Relaxed structures from a DFT study of a vacancy of Ga in Ga2O3 (C2/m)

They can include metastable forms and reference structures, such as a clean host or a free molecule. Learned potentials proposed many of the starting structures, and made any amorphous part.

A periodic cell (Ga67O102, charge -3), relaxed in HSE06:
169
Lattice="-3.3507 -4.5598 -11.2842 -1.3888 -12.1593 5.641 -10.8679 6.0797 -5.6454" pbc="T T T"
Ga -13.553 1.507 -15.268
O -13.084 -4.535 -13.508
O -13.092 -1.508 -13.505
O -13.089 1.512 -13.494
Ga -10.159 -3.153 -12.931
Ga -10.155 0.002 -12.947
O -9.209 -1.553 -12.664
O -9.12 -4.588 -12.525
Ga -13.292 -6.084 -12.401
Ga -13.411 -3.031 -12.349
Ga -13.41 0.001 -12.33
O -11.539 -3.047 -11.663
O -11.509 -0.013 -11.657
O -11.498 -6.08 -11.563
O -5.381 -4.543 -11.631
Ga -9.512 -6.069 -11.374
O -7.467 -6.075 -11.077
O -13.614 -7.604 -10.943
O -13.613 -4.55 -10.946
O -7.427 -3.026 -10.906
O -13.571 -1.517 -10.925
Ga -11.668 1.518 -10.256
Ga -11.676 -10.609 -10.228
Ga -11.799 -7.584 -10.227
Ga -5.684 -6.075 -10.223
Ga -11.795 -4.577 -10.232
Ga -5.574 -3.039 -10.235
Ga -11.66 -1.553 -10.247
O -9.76 -10.53 -9.899
O -9.847 -7.449 -9.899
O -3.697 -6.076 -9.911
O -9.848 -4.713 -9.909
O -9.754 -1.627 -9.919
O -9.756 1.473 -9.93
Ga -8.783 -8.944 -9.619
Ga -8.785 -3.217 -9.637
Ga -8.799 -0.08 -9.647
O -12.006 -12.14 -9.081
O -12.063 -9.11 -9.072
O -5.896 -7.607 -9.078
O -5.91 -4.558 -9.066
O -12.062 -3.049 -9.081
O -5.854 -1.501 -9.095
O -11.989 -0.024 -9.095
O -11.988 3.032 -9.103
O -12.004 -6.08 -9.042
Ga -10.308 -6.089 -8.255
O -8.355 -12.147 -7.852
O -8.271 -9.109 -7.858
O -8.265 -3.065 -7.887
O -8.334 -0.014 -7.884
O -8.455 -6.087 -7.767
Ga -5.411 -10.661 -7.303
Ga -11.561 -9.022 -7.303
Ga -5.447 -7.601 -7.303
Ga -5.456 -4.556 -7.29
Ga -11.553 -3.153 -7.31
Ga -5.403 -1.498 -7.314
Ga -11.545 -0.05 -7.311
Ga -11.558 3.022 -7.326
O -10.478 -7.594 -7.073
O -10.479 -4.586 -7.086
O -4.407 -12.169 -7.029
O -10.589 -10.604 -7.026
O -4.456 -9.117 -7.019
O -4.461 -6.081 -7.009
O -4.452 -3.047 -7.032
O -10.57 -1.58 -7.043
O -10.577 1.496 -7.037
O -10.573 4.536 -6.993
Ga -8.688 -13.685 -6.686
Ga -8.674 -10.618 -6.718
Ga -2.543 -3.033 -6.686
Ga -8.637 -1.549 -6.738
Ga -8.656 1.496 -6.698
Ga -8.619 -7.609 -6.63
Ga -8.611 -4.545 -6.646
O -6.772 -1.501 -6.084
O -6.776 -13.665 -6.033
O -6.772 -10.648 -6.014
O -12.909 -9.134 -6.023
O -6.754 -7.614 -5.978
O -6.758 -4.577 -5.969
O -6.774 1.544 -6.008
O -13.005 -6.08 -5.878
O -8.838 -12.167 -5.293
O -8.811 -9.143 -5.256
O -2.698 -4.583 -5.277
O -8.825 -3.055 -5.312
O -2.746 -1.589 -5.295
O -8.85 0.038 -5.339
O -8.833 3.053 -5.267
O -8.79 -6.093 -5.176
Ga -6.948 -12.152 -4.618
Ga -6.932 -9.112 -4.573
Ga -13.092 -7.552 -4.633
Ga -6.946 3.038 -4.582
Ga -6.943 -6.04 -4.537
Ga -6.968 -2.956 -4.493
Ga -6.965 -0.043 -4.537
O -5.051 -15.208 -4.277
O -5.038 -12.152 -4.291
O -5.025 -9.106 -4.275
O -11.163 -7.636 -4.276
O -5.024 -6.072 -4.258
O -11.154 -4.552 -4.275
O -5.039 -3.041 -4.266
O -11.131 -1.52 -4.288
O -5.029 0.04 -4.276
O -11.157 1.515 -4.278
Ga -4.076 -13.683 -3.997
Ga -4.06 -10.636 -3.983
Ga -10.183 -9.151 -3.981
Ga -4.035 -7.59 -3.97
Ga -10.211 -6.096 -4.006
Ga -4.044 -4.546 -3.985
Ga -10.147 -3.044 -4.005
Ga -4.078 -1.501 -4.005
Ga -10.14 -0.001 -4.008
Ga -10.208 3.057 -3.999
O -7.381 -1.486 -3.509
O -7.254 -10.638 -3.427
O -7.253 -7.593 -3.413
O -7.258 -4.52 -3.388
O -7.266 1.525 -3.422
O -3.473 -1.513 -2.291
O -3.612 -13.696 -2.234
O -3.608 -10.609 -2.219
O -9.724 -9.134 -2.205
O -3.614 -7.576 -2.191
O -9.755 -6.097 -2.211
O -3.561 -4.56 -2.216
O -9.723 -3.066 -2.223
O -3.586 1.546 -2.221
Ga -6.798 -10.633 -1.64
Ga -6.814 -7.545 -1.639
Ga -6.812 -4.414 -1.617
O -5.786 -12.144 -1.378
O -5.846 -9.084 -1.369
O -5.854 -6.006 -1.362
O -11.966 -4.563 -1.355
O -5.763 -2.985 -1.235
Ga -3.817 -12.158 -1.079
Ga -10.061 -4.574 -1.063
Ga -3.86 -3.007 -1.103
Ga -3.866 -0.013 -1.114
Ga -3.931 -9.11 -1.03
Ga -10.052 -7.606 -1.041
Ga -3.945 -6.051 -1.022
O -2.032 -9.106 -0.378
O -8.169 -7.572 -0.358
O -2.027 -6.09 -0.371
O -8.194 -4.548 -0.362
O -2.017 -3.061 -0.369
O -4.125 -10.549 0.364
O -4.096 -7.564 0.37
O -10.232 -6.084 0.373
O -4.071 -4.563 0.391
Ga -2.206 -10.693 1.013
Ga -2.181 -7.618 1.031
Ga -2.203 -4.57 1.045
O -6.429 -9.056 1.374
Ga -5.446 -10.589 1.647
Ga -5.447 -7.516 1.655
O -2.514 -9.129 2.188
O -2.506 -6.101 2.204
O -2.554 -12.16 2.271
Ga -2.072 -12.174 4.013
Ga -2.066 -9.118 3.962

A periodic cell (Ga67O102, charge -2, net moment 1 μB), relaxed in HSE06:
169
Lattice="-3.3507 -4.5598 -11.2842 -1.3888 -12.1593 5.641 -10.8679 6.0797 -5.6454" pbc="T T T"
Ga -13.542 1.509 -15.273
O -13.089 -4.548 -13.514
O -13.08 -1.519 -13.505
O -13.094 1.506 -13.492
Ga -10.173 -3.014 -12.935
Ga -10.167 0.067 -12.943
O -9.214 -4.528 -12.558
O -9.209 -1.479 -12.642
Ga -13.418 -6.087 -12.385
Ga -13.425 -3.034 -12.352
Ga -13.41 -0.002 -12.328
O -11.562 -6.058 -11.726
O -5.356 -4.489 -11.633
O -11.535 -3.042 -11.65
O -11.511 -0.002 -11.65
O -13.599 -7.601 -10.976
O -7.352 -6.073 -11.042
O -13.618 -4.558 -10.956
O -7.449 -3.038 -10.894
O -13.578 -1.51 -10.939
Ga -11.735 -7.621 -10.304
Ga -11.782 -4.564 -10.259
Ga -11.67 1.531 -10.256
Ga -11.687 -10.616 -10.217
Ga -5.664 -6.076 -10.209
Ga -5.545 -3.045 -10.244
Ga -11.674 -1.529 -10.244
O -9.88 -7.567 -9.852
O -3.686 -6.075 -9.914
O -9.759 -1.595 -9.886
O -9.756 1.482 -9.919
Ga -8.783 -8.987 -9.602
O -9.912 -4.547 -9.613
Ga -8.733 -3.128 -9.569
Ga -8.79 -0.055 -9.626
O -11.947 -6.1 -9.16
O -12.028 -12.14 -9.073
O -12.109 -9.12 -9.089
O -5.873 -7.62 -9.072
O -5.881 -4.541 -9.059
O -12.156 -3.018 -9.11
O -5.865 -1.512 -9.082
O -12.005 -0.009 -9.089
O -11.985 3.04 -9.105
Ga -10.167 -6.235 -8.479
O -8.322 -0.02 -7.852
O -8.341 -12.153 -7.847
O -8.24 -9.127 -7.843
O -8.399 -6.1 -7.777
O -8.197 -3.03 -7.825
Ga -11.623 -3.106 -7.367
Ga -5.452 -10.647 -7.317
Ga -11.562 -8.977 -7.334
Ga -5.446 -7.606 -7.302
Ga -5.41 -4.558 -7.301
O -10.45 -4.545 -7.298
Ga -5.409 -1.512 -7.302
Ga -11.55 -0.043 -7.311
Ga -11.56 3.01 -7.325
O -10.466 -7.557 -7.09
O -4.461 -12.169 -7.043
O -10.585 -10.562 -7.031
O -4.463 -9.129 -7.015
O -4.454 -6.092 -7.002
O -4.439 -3.039 -7.016
O -10.58 -1.588 -7.05
O -10.56 1.484 -7.034
O -10.574 4.532 -7.006
Ga -8.683 -13.682 -6.678
Ga -8.675 -10.623 -6.709
Ga -8.551 -4.569 -6.676
Ga -2.525 -3.034 -6.69
Ga -8.656 -1.539 -6.697
Ga -8.657 1.507 -6.695
Ga -8.616 -7.623 -6.63
O -6.783 -13.67 -6.02
O -6.775 -10.651 -5.999
O -12.895 -9.125 -6.031
O -6.748 -7.607 -5.966
O -6.725 -4.565 -5.975
O -6.755 -1.504 -5.996
O -6.774 1.519 -6.006
O -12.994 -6.077 -5.892
O -8.836 -12.166 -5.28
O -8.808 -9.137 -5.253
O -2.697 -4.574 -5.271
O -8.803 -3.046 -5.29
O -2.728 -1.583 -5.299
O -8.822 -0.011 -5.287
O -8.833 3.034 -5.272
O -8.785 -6.061 -5.215
Ga -6.939 -12.162 -4.607
Ga -6.93 -9.127 -4.572
Ga -13.072 -7.552 -4.645
Ga -6.927 -6.075 -4.552
Ga -6.921 -3.024 -4.572
Ga -6.93 0.005 -4.594
Ga -6.952 3.055 -4.584
O -11.135 -4.562 -4.392
O -5.022 -15.196 -4.28
O -5.025 -12.161 -4.289
O -5.025 -9.106 -4.266
O -11.149 -7.631 -4.289
O -5.028 -3.038 -4.274
O -11.144 -1.524 -4.304
O -5.032 0.027 -4.266
O -11.155 1.515 -4.287
O -5.017 -6.072 -4.246
Ga -4.036 -13.682 -3.996
Ga -4.059 -10.635 -3.979
Ga -10.178 -9.146 -3.981
Ga -4.026 -7.593 -3.967
Ga -10.197 -6.096 -4.026
Ga -4.029 -4.544 -3.961
Ga -10.175 -3.054 -4.02
Ga -4.041 -1.505 -4.012
Ga -10.174 0.001 -4.003
Ga -10.207 3.055 -3.997
O -7.257 -10.65 -3.423
O -7.272 -7.605 -3.415
O -7.264 -4.543 -3.419
O -7.254 -1.502 -3.421
O -7.273 1.528 -3.429
O -3.571 -1.507 -2.265
O -3.591 -13.695 -2.232
O -3.611 -10.617 -2.213
O -9.712 -9.133 -2.205
O -3.609 -7.587 -2.187
O -9.749 -6.093 -2.234
O -3.6 -4.539 -2.186
O -9.731 -3.055 -2.249
O -3.637 1.521 -2.178
Ga -6.793 -10.658 -1.644
Ga -6.832 -7.597 -1.642
Ga -6.813 -4.547 -1.647
Ga -6.798 -1.503 -1.629
O -5.792 -12.164 -1.366
O -5.851 -9.113 -1.362
O -5.848 -6.077 -1.357
O -11.959 -4.56 -1.394
O -5.839 -3.035 -1.36
Ga -3.813 -12.167 -1.079
Ga -10.062 -7.602 -1.052
Ga -10.067 -4.575 -1.083
Ga -3.942 -9.118 -1.024
Ga -3.932 -6.054 -1.03
Ga -3.917 -2.976 -1.005
Ga -3.915 -0.05 -1.008
O -2.034 -9.122 -0.389
O -8.179 -7.592 -0.357
O -2.03 -6.101 -0.375
O -8.195 -4.571 -0.392
O -1.998 -3.111 -0.375
O -4.134 -10.561 0.378
O -4.095 -7.582 0.372
O -10.234 -6.092 0.352
O -4.096 -4.559 0.377
Ga -2.219 -10.705 1.004
Ga -2.196 -7.618 1.028
Ga -2.204 -4.558 1.026
O -6.437 -9.075 1.388
O -6.42 -6.007 1.387
Ga -5.442 -10.602 1.679
Ga -5.448 -7.539 1.659
O -2.512 -9.144 2.176
O -2.516 -6.095 2.187
O -2.552 -12.166 2.261
Ga -2.078 -12.175 4.007
Ga -2.097 -9.135 3.957
